Relaxed structures: I4/mmm TiAl3(101) on P63mc CdS(11-20)

8 cells of TiAl3(101) on 3 of CdS(11-20), with [1-1-1] along [1-101]; the film is strained by +4.6% and −2.5% in the plane and −0.8% along its normal. The learned potential PET-MAD placed the film on the substrate, for up to three pairs of terminations. DFT then relaxed up to 6 Å on each side of the interface, with the rest of the substrate held and the rest of the film rigid, and the same atoms of each slab alone.

The interface (96 Al, 54 Cd, 54 S and 32 Ti atoms), relaxed in r2SCAN+rVV10:
236
Lattice="6.7608 7.1867 0 -13.5215 7.1867 0 0 0 44.8" pbc="T T F"
S 0.743 2.268 6.899
S -2.638 4.918 6.903
S 4.123 4.918 6.903
S -6.018 9.455 6.899
S 0.743 9.455 6.899
S -2.638 12.104 6.903
Cd -3.713 2.802 7.517
Cd -7.093 4.382 7.517
Cd -0.332 4.382 7.517
Cd -10.474 9.989 7.517
Cd -3.713 9.989 7.517
Cd -7.093 11.569 7.517
Cd -0.008 1.165 9.02
Cd -10.15 6.02 9.024
Cd -3.39 6.02 9.024
Cd 3.371 6.02 9.024
Cd -6.769 8.352 9.02
Cd -0.008 8.352 9.02
S -5.955 5.948 9.12
S 0.806 5.948 9.12
S -9.335 8.425 9.121
S -2.574 8.425 9.121
S 4.187 8.425 9.121
S -5.955 13.135 9.12
S 0.809 2.373 11.142
S -2.571 4.813 11.143
S 4.19 4.813 11.143
S -5.952 9.56 11.142
S 0.809 9.56 11.142
S -2.571 11.999 11.143
Cd -3.404 2.417 11.213
Cd -6.784 4.767 11.214
Cd -0.023 4.767 11.214
Cd -10.165 9.604 11.213
Cd -3.404 9.604 11.213
Cd -6.784 11.954 11.214
Cd 0.003 1.198 13.239
Cd -10.138 5.989 13.239
S -5.918 5.989 13.239
Cd -3.378 5.989 13.239
S 0.842 5.989 13.239
Cd 3.383 5.989 13.239
S -9.299 8.385 13.239
Cd -6.758 8.385 13.239
S -2.538 8.384 13.239
Cd 0.003 8.385 13.239
S 4.223 8.385 13.239
S -5.918 13.176 13.239
Cd -3.378 2.396 15.314
S 0.842 2.396 15.314
Cd -6.758 4.791 15.314
S -2.538 4.791 15.314
Cd 0.003 4.791 15.314
S 4.223 4.791 15.314
Cd -10.138 9.582 15.314
S -5.918 9.582 15.314
Cd -3.378 9.582 15.314
S 0.842 9.582 15.314
Cd -6.758 11.978 15.314
S -2.538 11.978 15.314
Cd 0.003 1.198 17.388
Cd -10.138 5.989 17.388
S -5.918 5.989 17.388
Cd -3.378 5.989 17.388
S 0.842 5.989 17.388
Cd 3.383 5.989 17.388
S -9.299 8.385 17.388
Cd -6.758 8.385 17.388
S -2.538 8.384 17.388
Cd 0.003 8.385 17.388
S 4.223 8.385 17.388
S -5.918 13.176 17.388
S -2.555 11.739 19.323
Cd -3.432 2.462 19.404
S 0.861 2.506 19.388
Cd -6.797 4.779 19.404
S 4.248 4.774 19.441
Cd -10.164 9.625 19.408
Cd -6.765 11.948 19.402
Cd -0.052 4.847 19.479
S -5.943 9.568 19.485
S 0.794 9.593 19.504
S -2.594 4.851 19.556
Cd -3.417 9.335 19.578
S -2.13 1.307 21.23
Cd -10.222 5.901 21.164
S 1.083 6.305 21.207
S -5.943 13.313 21.332
Cd 3.645 6.197 21.412
S -9.427 8.261 21.412
S -6.127 6.013 21.494
Cd -6.904 8.425 21.502
Cd -0.243 8.45 21.555
Cd 0.455 1.434 21.654
Cd -3.601 5.74 21.725
S -2.783 8.178 21.744
Cd -2.262 1.789 23.632
S 1.276 2.923 23.604
Cd -7.387 5.253 23.57
Cd 0.776 5.824 23.617
S -3.212 12.127 23.606
S -6.938 9.931 23.663
S -0.115 9.891 23.718
Cd -6.16 12.426 23.692
S 4.514 5.575 23.808
Cd -9.735 8.287 23.939
S -3.605 4.461 24.103
Cd -4.083 8.166 24.097
Al -8.772 10.732 25.072
Al -5.24 3.33 25.239
Al -0.339 3.523 25.187
Al 3.015 7.053 25.16
Al -1.716 6.916 25.274
Al -6.894 7.137 25.322
Al -3.577 10.658 25.313
Al -12.1 7.144 25.361
Ti -9.43 6.069 25.867
Ti -6.044 9.639 25.901
Ti -11.2 9.652 25.907
Ti -4.292 5.924 25.95
Ti 5.7 6.134 25.958
Ti -0.938 9.525 25.98
Ti -2.76 2.503 26.112
Ti 0.645 6.039 26.251
Al -8.486 8.589 26.846
Al -0.108 1.422 26.903
Al -6.744 4.946 26.86
Al 3.264 4.988 26.918
Al -3.341 8.506 26.859
Al -5.105 12.171 26.875
Al -1.742 4.963 27.015
Al 1.623 8.551 26.986
Al -7.595 11.142 27.616
Al -5.801 7.546 27.741
Al 4.216 7.517 27.727
Al -2.429 11.174 27.687
Al 0.879 3.883 27.759
Al -4.204 3.96 27.815
Al -10.892 7.547 27.751
Al -0.815 7.551 27.84
Al -8.313 6.505 28.553
Al -3.287 6.489 28.643
Al -10.04 10.088 28.609
Al -4.95 10.1 28.579
Al 0.098 10.092 28.635
Al -6.643 13.687 28.561
Al -1.592 2.878 28.668
Al 1.805 6.468 28.687
Ti -7.397 9.043 29.432
Ti 1.052 1.822 29.485
Ti -5.727 5.447 29.489
Ti -0.63 5.428 29.497
Ti 4.443 5.421 29.455
Ti 2.742 9.031 29.489
Ti -2.35 9.065 29.465
Ti -4.005 12.617 29.463
Al -1.397 0.77 30.334
Al -8.17 4.397 30.33
Al -3.094 4.387 30.347
Al 1.99 4.364 30.35
Al -9.847 7.97 30.325
Al -4.791 7.989 30.327
Al -6.474 11.572 30.306
Al 0.291 7.986 30.358
Al -5.553 3.341 31.201
Al -0.483 3.341 31.201
Al -12.314 6.934 31.201
Al -7.243 6.934 31.201
Al -2.173 6.934 31.201
Al 2.898 6.934 31.201
Al -8.934 10.528 31.201
Al -3.863 10.528 31.201
Al -2.961 2.291 32.064
Al 2.11 2.291 32.064
Al -9.721 5.885 32.064
Al -4.651 5.885 32.064
Al 0.42 5.885 32.064
Al 5.491 5.885 32.064
Al -6.341 9.478 32.064
Al -1.27 9.478 32.064
Ti -0.344 1.243 32.929
Ti -7.105 4.837 32.929
Ti -2.034 4.837 32.929
Ti 3.037 4.837 32.929
Ti -8.795 8.43 32.929
Ti -3.724 8.43 32.929
Ti 1.347 8.43 32.929
Ti -5.414 12.023 32.929
Al -4.481 3.79 33.783
Al 0.589 3.79 33.783
Al -11.242 7.383 33.783
Al -6.171 7.383 33.783
Al -1.101 7.383 33.783
Al 3.97 7.383 33.783
Al -7.862 10.976 33.783
Al -2.791 10.976 33.783
Al -1.89 2.737 34.637
Al -8.651 6.33 34.637
Al -3.581 6.33 34.637
Al 1.49 6.33 34.637
Al -10.341 9.923 34.637
Al -5.271 9.923 34.637
Al -0.2 9.923 34.637
Al -6.961 13.517 34.637
Al 0.704 1.69 35.454
Al -6.057 5.283 35.454
Al -0.987 5.283 35.454
Al 4.084 5.283 35.454
Al -7.747 8.876 35.454
Al -2.677 8.876 35.454
Al 2.394 8.876 35.454
Al -4.367 12.47 35.454
Ti -3.421 4.24 36.398
Ti 1.65 4.24 36.398
Ti -10.181 7.833 36.398
Ti -5.111 7.833 36.398
Ti -0.04 7.833 36.398
Ti 5.03 7.833 36.398
Ti -6.801 11.427 36.398
Ti -1.73 11.427 36.398
Al -0.88 3.138 37.222
Al -7.64 6.732 37.222
Al -2.57 6.732 37.222
Al 2.501 6.732 37.222
Al -9.331 10.325 37.222
Al -4.26 10.325 37.222
Al 0.811 10.325 37.222
Al -5.95 13.918 37.222
Al -3.628 1.997 37.953
Al 1.443 1.997 37.953
Al -10.389 5.59 37.953
Al -5.318 5.59 37.953
Al -0.247 5.59 37.953
Al 4.823 5.59 37.953
Al -7.008 9.184 37.953
Al -1.938 9.184 37.953

The strained slab of I4/mmm TiAl3(101) alone (96 Al and 32 Ti atoms), relaxed in r2SCAN+rVV10:
128
Lattice="6.7608 7.1867 0 -13.5215 7.1867 0 0 0 25.92" pbc="T T F"
Al -5.206 3.517 6.594
Al -0.135 3.517 6.593
Al -11.966 7.11 6.594
Al -6.896 7.11 6.593
Al -1.825 7.11 6.594
Al 3.245 7.11 6.594
Al -8.586 10.704 6.594
Al -3.515 10.704 6.594
Ti -2.688 2.46 7.309
Ti -9.449 6.053 7.31
Ti -4.378 6.053 7.309
Ti 0.692 6.053 7.309
Ti -11.139 9.647 7.309
Ti -6.068 9.647 7.309
Ti -0.998 9.647 7.309
Ti -7.759 13.24 7.309
Al -0.038 1.396 8.172
Al -6.799 4.989 8.172
Al -1.728 4.989 8.172
Al 3.342 4.989 8.172
Al -8.489 8.583 8.172
Al -3.419 8.582 8.172
Al 1.652 8.582 8.172
Al -5.109 12.176 8.172
Al -4.156 3.968 9.078
Al 0.914 3.968 9.078
Al -10.917 7.561 9.078
Al -5.846 7.561 9.078
Al -0.776 7.561 9.078
Al 4.295 7.561 9.078
Al -7.537 11.155 9.078
Al -2.466 11.155 9.078
Al -1.576 2.911 9.931
Al -8.337 6.505 9.931
Al -3.266 6.505 9.931
Al 1.804 6.504 9.931
Al -10.027 10.098 9.931
Al -4.957 10.098 9.931
Al 0.114 10.098 9.931
Al -6.647 13.691 9.931
Ti 1.046 1.857 10.806
Ti -5.715 5.451 10.806
Ti -0.644 5.451 10.806
Ti 4.427 5.451 10.806
Ti -7.405 9.044 10.806
Ti -2.334 9.044 10.806
Ti 2.736 9.044 10.806
Ti -4.024 12.638 10.806
Al -1.407 0.801 11.665
Al -8.168 4.394 11.665
Al -3.097 4.394 11.665
Al 1.973 4.394 11.665
Al -9.858 7.987 11.665
Al -4.787 7.987 11.665
Al 0.283 7.987 11.665
Al -6.478 11.581 11.665
Al -5.56 3.35 12.533
Al -0.489 3.35 12.533
Al -12.321 6.944 12.533
Al -7.25 6.944 12.533
Al -2.18 6.944 12.533
Al 2.891 6.944 12.533
Al -8.94 10.537 12.533
Al -3.87 10.537 12.533
Al -2.967 2.301 13.396
Al 2.103 2.301 13.396
Al -9.728 5.894 13.396
Al -4.657 5.894 13.396
Al 0.413 5.894 13.396
Al 5.484 5.894 13.396
Al -6.348 9.487 13.396
Al -1.277 9.487 13.396
Ti -0.35 1.253 14.261
Ti -7.111 4.846 14.261
Ti -2.041 4.846 14.261
Ti 3.03 4.846 14.261
Ti -8.801 8.439 14.261
Ti -3.731 8.439 14.261
Ti 1.34 8.439 14.261
Ti -5.421 12.033 14.261
Al -4.488 3.799 15.114
Al 0.583 3.799 15.114
Al -11.249 7.392 15.114
Al -6.178 7.392 15.114
Al -1.108 7.392 15.114
Al 3.963 7.392 15.114
Al -7.868 10.986 15.114
Al -2.798 10.986 15.114
Al -1.897 2.746 15.969
Al -8.658 6.339 15.969
Al -3.587 6.339 15.969
Al 1.483 6.339 15.969
Al -10.348 9.933 15.969
Al -5.277 9.933 15.969
Al -0.207 9.933 15.969
Al -6.968 13.526 15.969
Al 0.697 1.699 16.786
Al -6.064 5.292 16.786
Al -0.993 5.292 16.786
Al 4.077 5.292 16.786
Al -7.754 8.886 16.786
Al -2.684 8.886 16.786
Al 2.387 8.886 16.786
Al -4.374 12.479 16.786
Ti -3.427 4.25 17.73
Ti 1.643 4.25 17.73
Ti -10.188 7.843 17.73
Ti -5.118 7.843 17.73
Ti -0.047 7.843 17.73
Ti 5.024 7.843 17.73
Ti -6.808 11.436 17.73
Ti -1.737 11.436 17.73
Al -0.886 3.148 18.554
Al -7.647 6.741 18.554
Al -2.576 6.741 18.554
Al 2.494 6.741 18.554
Al -9.337 10.334 18.554
Al -4.267 10.334 18.554
Al 0.804 10.334 18.554
Al -5.957 13.928 18.554
Al -3.635 2.006 19.284
Al 1.436 2.006 19.284
Al -10.395 5.599 19.284
Al -5.325 5.599 19.284
Al -0.254 5.6 19.284
Al 4.816 5.6 19.284
Al -7.015 9.193 19.284
Al -1.944 9.193 19.284

The interface (96 Al, 54 Cd, 54 S and 32 Ti atoms), relaxed in r2SCAN+rVV10:
236
Lattice="6.7608 7.1867 0 -13.5215 7.1867 0 0 0 44.8" pbc="T T F"
S 0.743 2.268 6.936
S -2.638 4.918 6.94
S 4.123 4.918 6.94
S -6.018 9.455 6.936
S 0.743 9.455 6.936
S -2.638 12.104 6.94
Cd -3.713 2.802 7.555
Cd -7.093 4.382 7.554
Cd -0.332 4.382 7.554
Cd -10.474 9.989 7.555
Cd -3.713 9.989 7.555
Cd -7.093 11.569 7.554
Cd -0.008 1.165 9.058
Cd -10.15 6.02 9.061
Cd -3.39 6.02 9.061
Cd 3.371 6.02 9.061
Cd -6.769 8.352 9.058
Cd -0.008 8.352 9.058
S -5.955 5.948 9.157
S 0.806 5.948 9.157
S -9.335 8.425 9.158
S -2.574 8.425 9.158
S 4.187 8.425 9.158
S -5.955 13.135 9.157
S 0.809 2.373 11.179
S -2.571 4.813 11.181
S 4.19 4.813 11.181
S -5.952 9.56 11.179
S 0.809 9.56 11.179
S -2.571 11.999 11.181
Cd -3.404 2.417 11.251
Cd -6.784 4.767 11.251
Cd -0.023 4.767 11.251
Cd -10.165 9.604 11.251
Cd -3.404 9.604 11.251
Cd -6.784 11.954 11.251
Cd 0.003 1.198 13.276
Cd -10.138 5.989 13.276
S -5.918 5.989 13.276
Cd -3.378 5.989 13.276
S 0.842 5.989 13.276
Cd 3.383 5.989 13.276
S -9.299 8.385 13.276
Cd -6.758 8.385 13.276
S -2.538 8.384 13.276
Cd 0.003 8.385 13.276
S 4.223 8.385 13.276
S -5.918 13.176 13.276
Cd -3.378 2.396 15.351
S 0.842 2.396 15.351
Cd -6.758 4.791 15.351
S -2.538 4.791 15.351
Cd 0.003 4.791 15.351
S 4.223 4.791 15.351
Cd -10.138 9.582 15.351
S -5.918 9.582 15.351
Cd -3.378 9.582 15.351
S 0.842 9.582 15.351
Cd -6.758 11.978 15.351
S -2.538 11.978 15.351
Cd 0.003 1.198 17.426
Cd -10.138 5.989 17.426
S -5.918 5.989 17.426
Cd -3.378 5.989 17.426
S 0.842 5.989 17.426
Cd 3.383 5.989 17.426
S -9.299 8.385 17.426
Cd -6.758 8.385 17.426
S -2.538 8.384 17.426
Cd 0.003 8.385 17.426
S 4.223 8.385 17.426
S -5.918 13.176 17.426
S 0.882 2.555 19.33
S 4.238 4.783 19.411
Cd -6.78 11.803 19.385
S -2.5 11.863 19.364
Cd -3.371 2.458 19.487
Cd -6.73 4.706 19.474
S -5.817 9.491 19.455
Cd -10.128 9.592 19.522
S -2.547 4.857 19.596
Cd 0.014 4.926 19.602
Cd -3.274 9.473 19.599
S 0.835 9.485 19.617
Cd 0.063 1.055 21.122
Cd -10.309 6.01 21.237
Cd 3.569 6.318 21.294
Cd -6.778 8.065 21.261
S -6.032 13.062 21.42
S -9.28 8.248 21.46
S 1.034 6.083 21.643
S -2.403 1.476 21.653
S -6.057 5.696 21.717
Cd -3.52 5.867 21.726
S -2.61 8.221 21.7
Cd -0.051 8.366 21.768
S -2.925 11.552 23.033
S -9.032 11.772 22.975
S 1.255 2.082 23.131
S -6.382 9.452 23.364
Cd -3.936 9.099 23.797
Cd -7.578 5.549 23.919
Cd -9.626 9.238 23.851
Cd -6.359 12.691 23.913
Cd -1.346 2.2 23.993
Cd 2.051 5.615 24.004
S -3.269 5.365 24.373
S 0.084 9.017 24.376
Al -12.293 8.175 25.123
Al -7.165 8.19 25.12
Al -3.719 11.739 25.149
Al 3.141 8.186 25.222
Al -8.928 11.732 25.221
Al -5.311 4.579 25.256
Al -0.241 4.61 25.278
Al -1.93 8.166 25.288
Al -3.006 3.447 26.046
Al 0.383 7.05 26.043
Al -9.774 7.088 25.98
Al -4.65 7.076 26.028
Al -6.396 10.639 25.985
Al 2.05 3.448 26.142
Al 5.453 7.046 26.071
Al -1.272 10.642 26.078
Ti -7.124 5.967 26.698
Ti -5.504 13.152 26.67
Ti -0.47 2.42 26.819
Ti -2.068 5.959 26.806
Ti 2.917 6.008 26.788
Ti -3.722 9.537 26.782
Ti 1.325 9.541 26.795
Ti -8.897 9.573 26.793
Al -11.294 8.498 27.699
Al -6.215 8.549 27.657
Al -7.898 12.107 27.721
Al -2.83 12.138 27.681
Al -4.501 4.944 27.769
Al 0.528 4.949 27.8
Al -1.107 8.528 27.792
Al 3.915 8.523 27.771
Al -8.647 7.493 28.533
Al -5.267 11.092 28.532
Al -0.194 0.288 28.563
Al -6.918 3.906 28.57
Al -1.898 3.911 28.595
Al 3.186 3.898 28.593
Al -3.547 7.495 28.569
Al 1.492 7.503 28.594
Al -4.381 2.848 29.443
Al 0.7 2.831 29.422
Al -11.144 6.431 29.408
Al 4.08 6.429 29.426
Al -6.073 6.46 29.396
Al -7.752 10.02 29.406
Al -2.682 10.05 29.402
Al -1 6.44 29.457
Ti -1.751 1.788 30.288
Ti -8.518 5.396 30.265
Ti -3.446 5.393 30.3
Ti 1.626 5.385 30.302
Ti -10.202 8.968 30.28
Ti -5.135 8.987 30.269
Ti -0.057 8.984 30.31
Ti -6.821 12.567 30.285
Al -5.895 4.33 31.153
Al -0.824 4.33 31.153
Al -12.656 7.924 31.153
Al -7.585 7.924 31.153
Al -2.515 7.924 31.153
Al 2.556 7.924 31.153
Al -9.275 11.517 31.153
Al -4.205 11.517 31.153
Al -3.294 3.288 32.017
Al 1.777 3.288 32.017
Al -10.054 6.881 32.017
Al -4.984 6.881 32.017
Al 0.087 6.881 32.017
Al 5.157 6.881 32.017
Al -6.674 10.474 32.017
Al -1.603 10.474 32.017
Al -0.701 2.238 32.879
Al -7.462 5.831 32.879
Al -2.391 5.831 32.879
Al 2.679 5.831 32.879
Al -9.152 9.424 32.879
Al -4.081 9.424 32.879
Al 0.989 9.424 32.879
Al -5.772 13.018 32.879
Ti -4.829 4.783 33.724
Ti 0.242 4.783 33.724
Ti -11.59 8.377 33.724
Ti -6.519 8.377 33.724
Ti -1.449 8.377 33.724
Ti 3.622 8.377 33.724
Ti -8.21 11.97 33.724
Ti -3.139 11.97 33.724
Al -2.206 3.731 34.602
Al 2.864 3.731 34.602
Al -8.967 7.325 34.602
Al -3.897 7.325 34.602
Al 1.174 7.325 34.602
Al 6.245 7.325 34.602
Al -5.587 10.918 34.602
Al -0.516 10.918 34.602
Al -4.692 2.682 35.416
Al 0.379 2.682 35.416
Al -11.453 6.275 35.416
Al -6.382 6.275 35.416
Al -1.312 6.275 35.416
Al 3.759 6.275 35.416
Al -8.072 9.869 35.416
Al -3.002 9.869 35.416
Al -2.047 1.656 36.356
Al -8.808 5.249 36.356
Al -3.737 5.249 36.356
Al 1.333 5.249 36.356
Al -10.498 8.842 36.356
Al -5.428 8.842 36.356
Al -0.357 8.842 36.356
Al -7.118 12.436 36.356
Ti -6.185 4.188 37.163
Ti -1.114 4.188 37.163
Ti -12.945 7.781 37.163
Ti -7.875 7.781 37.163
Ti -2.804 7.781 37.163
Ti 2.266 7.781 37.163
Ti -9.565 11.375 37.163
Ti -4.494 11.375 37.163
Al -3.674 3.118 37.932
Al 1.397 3.118 37.932
Al -10.435 6.711 37.932
Al -5.364 6.711 37.932
Al -0.293 6.711 37.932
Al 4.777 6.711 37.932
Al -7.054 10.305 37.932
Al -1.984 10.305 37.932

The strained slab of I4/mmm TiAl3(101) alone (96 Al and 32 Ti atoms), relaxed in r2SCAN+rVV10:
128
Lattice="6.7608 7.1867 0 -13.5215 7.1867 0 0 0 25.92" pbc="T T F"
Al -5.213 4.63 6.612
Al -0.143 4.63 6.612
Al -11.974 8.224 6.612
Al -6.904 8.224 6.612
Al -1.833 8.224 6.612
Al 3.238 8.224 6.612
Al -8.594 11.817 6.612
Al -3.523 11.817 6.612
Al -2.906 3.485 7.312
Al 2.165 3.485 7.312
Al -9.666 7.079 7.312
Al -4.596 7.079 7.312
Al 0.475 7.079 7.312
Al 5.545 7.079 7.312
Al -6.286 10.672 7.312
Al -1.216 10.672 7.312
Ti -0.362 2.386 8.144
Ti -7.123 5.979 8.144
Ti -2.052 5.979 8.144
Ti 3.019 5.979 8.144
Ti -8.813 9.572 8.144
Ti -3.742 9.572 8.144
Ti 1.328 9.572 8.144
Ti -5.433 13.166 8.144
Al -4.484 4.938 9.108
Al 0.587 4.938 9.108
Al -11.245 8.531 9.108
Al -6.174 8.531 9.108
Al -1.103 8.531 9.108
Al 3.967 8.531 9.108
Al -7.864 12.124 9.108
Al -2.794 12.125 9.108
Al -0.185 0.302 9.914
Al -6.946 3.895 9.914
Al -1.875 3.895 9.914
Al 3.195 3.895 9.914
Al -8.636 7.488 9.914
Al -3.566 7.488 9.914
Al 1.505 7.488 9.914
Al -5.256 11.082 9.914
Al -4.363 2.84 10.784
Al 0.707 2.84 10.784
Al -11.124 6.433 10.784
Al -6.053 6.433 10.784
Al -0.983 6.433 10.784
Al 4.088 6.433 10.784
Al -7.744 10.026 10.784
Al -2.673 10.026 10.784
Ti -1.738 1.791 11.646
Ti -8.499 5.384 11.646
Ti -3.429 5.384 11.646
Ti 1.642 5.384 11.646
Ti -10.189 8.978 11.646
Ti -5.119 8.978 11.646
Ti -0.048 8.978 11.646
Ti -6.809 12.571 11.646
Al -5.88 4.33 12.509
Al -0.809 4.33 12.509
Al -12.64 7.923 12.509
Al -7.57 7.923 12.509
Al -2.499 7.923 12.509
Al 2.571 7.923 12.509
Al -9.26 11.517 12.509
Al -4.189 11.517 12.509
Al -3.278 3.287 13.373
Al 1.792 3.287 13.373
Al -10.039 6.881 13.373
Al -4.968 6.881 13.373
Al 0.102 6.881 13.373
Al 5.173 6.881 13.373
Al -6.659 10.474 13.373
Al -1.588 10.474 13.373
Al -0.686 2.237 14.236
Al -7.446 5.831 14.236
Al -2.376 5.831 14.236
Al 2.695 5.831 14.236
Al -9.137 9.424 14.236
Al -4.066 9.424 14.236
Al 1.005 9.424 14.236
Al -5.756 13.017 14.236
Ti -4.814 4.783 15.08
Ti 0.257 4.783 15.08
Ti -11.575 8.376 15.08
Ti -6.504 8.376 15.08
Ti -1.433 8.376 15.08
Ti 3.637 8.376 15.08
Ti -8.194 11.97 15.08
Ti -3.124 11.97 15.08
Al -2.191 3.731 15.958
Al 2.88 3.731 15.958
Al -8.952 7.324 15.958
Al -3.881 7.324 15.958
Al 1.19 7.324 15.958
Al 6.26 7.324 15.958
Al -5.571 10.918 15.958
Al -0.501 10.918 15.958
Al -4.677 2.682 16.773
Al 0.394 2.682 16.773
Al -11.437 6.275 16.773
Al -6.367 6.275 16.773
Al -1.296 6.275 16.773
Al 3.774 6.275 16.773
Al -8.057 9.868 16.773
Al -2.986 9.868 16.773
Al -2.032 1.655 17.712
Al -8.793 5.249 17.712
Al -3.722 5.249 17.712
Al 1.349 5.249 17.712
Al -10.483 8.842 17.712
Al -5.412 8.842 17.712
Al -0.342 8.842 17.712
Al -7.102 12.435 17.712
Ti -6.169 4.187 18.519
Ti -1.099 4.187 18.519
Ti -12.93 7.781 18.519
Ti -7.859 7.781 18.519
Ti -2.789 7.781 18.519
Ti 2.282 7.781 18.519
Ti -9.55 11.374 18.519
Ti -4.479 11.374 18.519
Al -3.658 3.118 19.288
Al 1.412 3.118 19.288
Al -10.419 6.711 19.288
Al -5.349 6.711 19.288
Al -0.278 6.711 19.288
Al 4.793 6.711 19.288
Al -7.039 10.304 19.288
Al -1.968 10.304 19.288
